Relaxed structures: Ge/Ge0.875Sn0.125 on Si0.25Ge0.75(110)

Each layer is strained to the substrate's lattice, and an alloy is one quasirandom cell.

Bulk Ge0.875Sn0.125, strained in its (110) plane (28 Ge and 4 Sn atoms), relaxed in r2SCAN+rVV10:
32
Lattice="7.9139 0 0 0 11.192 0 0 0 8.2906" pbc="T T T"
Ge 0.001 0.018 1.056
Ge 3.966 0.039 1.068
Ge 1.995 4.138 1.069
Ge 5.917 4.142 1.056
Ge 7.903 5.489 1.14
Ge 3.967 5.567 1.054
Ge 1.999 9.795 1.057
Ge 5.928 9.866 1.14
Ge 1.994 2.727 3.017
Ge 1.979 8.335 3.018
Ge 3.968 1.398 3.081
Ge 7.9 1.408 3.081
Ge 5.914 2.812 3.098
Ge 3.984 6.977 3.081
Ge 7.881 6.98 3.065
Ge 5.929 8.437 3.088
Ge 7.834 5.596 5.058
Ge 5.923 9.893 5.06
Ge 4.013 0.14 5.155
Ge 7.858 0.119 5.165
Sn 1.988 4.123 5.158
Ge 5.909 4.168 5.163
Ge 4.016 5.673 5.174
Sn 1.992 9.769 5.177
Sn 5.869 8.542 7.25
Ge 3.986 1.388 7.286
Ge 7.88 1.381 7.286
Ge 5.935 2.841 7.268
Sn 0.048 6.88 7.277
Ge 3.932 6.907 7.291
Ge 1.973 2.742 7.352
Ge 2.071 8.398 7.36

A superlattice of the two layers (120 Ge and 8 Sn atoms), relaxed in r2SCAN:
128
Lattice="7.9139 0 0 0 11.192 0 0 0 32.6323" pbc="T T T"
Ge 0.015 0.031 0.996
Ge 3.954 0.067 1.031
Ge 5.918 4.141 1.02
Ge 3.955 5.563 0.991
Ge 2.003 9.807 1.021
Ge 1.999 4.118 1.056
Ge 0.005 5.482 1.117
Ge 5.927 9.888 1.147
Ge 0.022 1.396 3.026
Ge 5.929 2.77 3.036
Ge 0.011 6.977 3.04
Ge 3.953 6.978 2.998
Ge 1.983 8.403 3.023
Ge 3.943 1.391 3.072
Ge 1.992 2.802 3.091
Ge 5.938 8.381 3.051
Ge 5.941 4.19 5.029
Ge 3.964 5.605 5.028
Ge 1.978 9.768 5.048
Ge 0.003 11.183 5.03
Ge 1.979 4.209 5.068
Ge 0 5.611 5.062
Ge 5.943 9.762 5.061
Ge 3.961 11.166 5.053
Ge 0.002 1.386 7.041
Ge 3.961 1.384 7.049
Ge 5.937 2.799 7.042
Ge 3.963 6.984 7.049
Ge 1.982 2.797 7.055
Ge 7.913 6.984 7.072
Ge 1.98 8.388 7.057
Ge 5.94 8.393 7.073
Ge 0.002 0.003 9.058
Ge 3.959 0.003 9.063
Ge 1.981 4.182 9.062
Ge 5.936 4.181 9.058
Ge 0.001 5.589 9.069
Ge 3.959 5.593 9.059
Ge 1.981 9.783 9.059
Ge 5.937 9.787 9.069
Ge 0 1.389 11.072
Ge 3.958 1.388 11.072
Ge 1.98 2.795 11.064
Ge 5.935 2.798 11.071
Ge 3.959 6.983 11.072
Ge 7.912 6.983 11.07
Ge 1.979 8.392 11.065
Ge 5.936 8.397 11.071
Ge 0.001 0.005 13.085
Ge 3.953 0.004 13.081
Ge 1.978 4.183 13.063
Ge 5.934 4.181 13.085
Ge 0 5.59 13.071
Ge 3.955 5.594 13.085
Ge 1.978 9.784 13.069
Ge 5.934 9.789 13.072
Ge 0.005 1.387 15.105
Ge 3.946 1.387 15.096
Ge 1.976 2.812 15.074
Ge 5.932 2.786 15.095
Ge 0.002 6.984 15.068
Ge 3.95 6.986 15.097
Ge 1.974 8.402 15.076
Ge 5.935 8.382 15.06
Ge 1.973 4.216 17.067
Ge 5.934 4.191 17.091
Ge 3.97 5.605 17.117
Ge 7.894 5.609 17.077
Ge 1.971 9.775 17.092
Ge 5.935 9.767 17.054
Ge 3.966 11.167 17.091
Ge 7.897 11.183 17.117
Ge 1.983 2.732 18.98
Ge 3.978 1.401 19.068
Ge 7.884 1.409 19.114
Ge 5.919 2.842 19.122
Ge 3.989 6.987 19.144
Ge 7.871 6.993 19.083
Ge 1.976 8.331 19.058
Ge 5.927 8.455 19.098
Ge 7.838 5.58 21.057
Ge 5.914 9.925 21.06
Ge 7.857 0.136 21.2
Ge 4.004 0.174 21.166
Sn 1.992 4.102 21.154
Ge 5.905 4.167 21.198
Ge 4.011 5.667 21.213
Sn 1.992 9.788 21.198
Sn 5.869 8.552 23.244
Ge 3.984 1.397 23.308
Ge 7.879 1.389 23.318
Ge 5.934 2.846 23.3
Sn 0.047 6.881 23.272
Ge 3.93 6.916 23.316
Ge 1.972 2.751 23.37
Ge 2.067 8.405 23.377
Ge 3.964 0.039 25.373
Ge 7.912 0.021 25.369
Ge 1.993 4.153 25.376
Ge 5.917 4.151 25.37
Ge 7.901 5.504 25.442
Ge 3.968 5.578 25.365
Ge 1.995 9.798 25.366
Ge 5.927 9.863 25.44
Ge 1.994 2.741 27.329
Ge 1.98 8.344 27.331
Ge 3.965 1.401 27.385
Ge 7.903 1.414 27.387
Ge 5.914 2.814 27.405
Ge 3.983 6.984 27.387
Ge 7.883 6.988 27.374
Ge 5.929 8.442 27.397
Ge 7.834 5.605 29.371
Ge 5.921 9.895 29.373
Ge 4.01 0.141 29.458
Ge 7.858 0.12 29.464
Sn 1.99 4.131 29.482
Ge 5.91 4.176 29.462
Ge 4.02 5.681 29.473
Sn 1.99 9.768 29.497
Ge 3.996 1.394 31.582
Ge 7.875 1.386 31.574
Ge 5.938 2.857 31.565
Sn 0.038 6.884 31.598
Ge 3.942 6.912 31.586
Sn 5.868 8.569 31.585
Ge 1.975 2.733 31.671
Ge 2.071 8.39 31.68
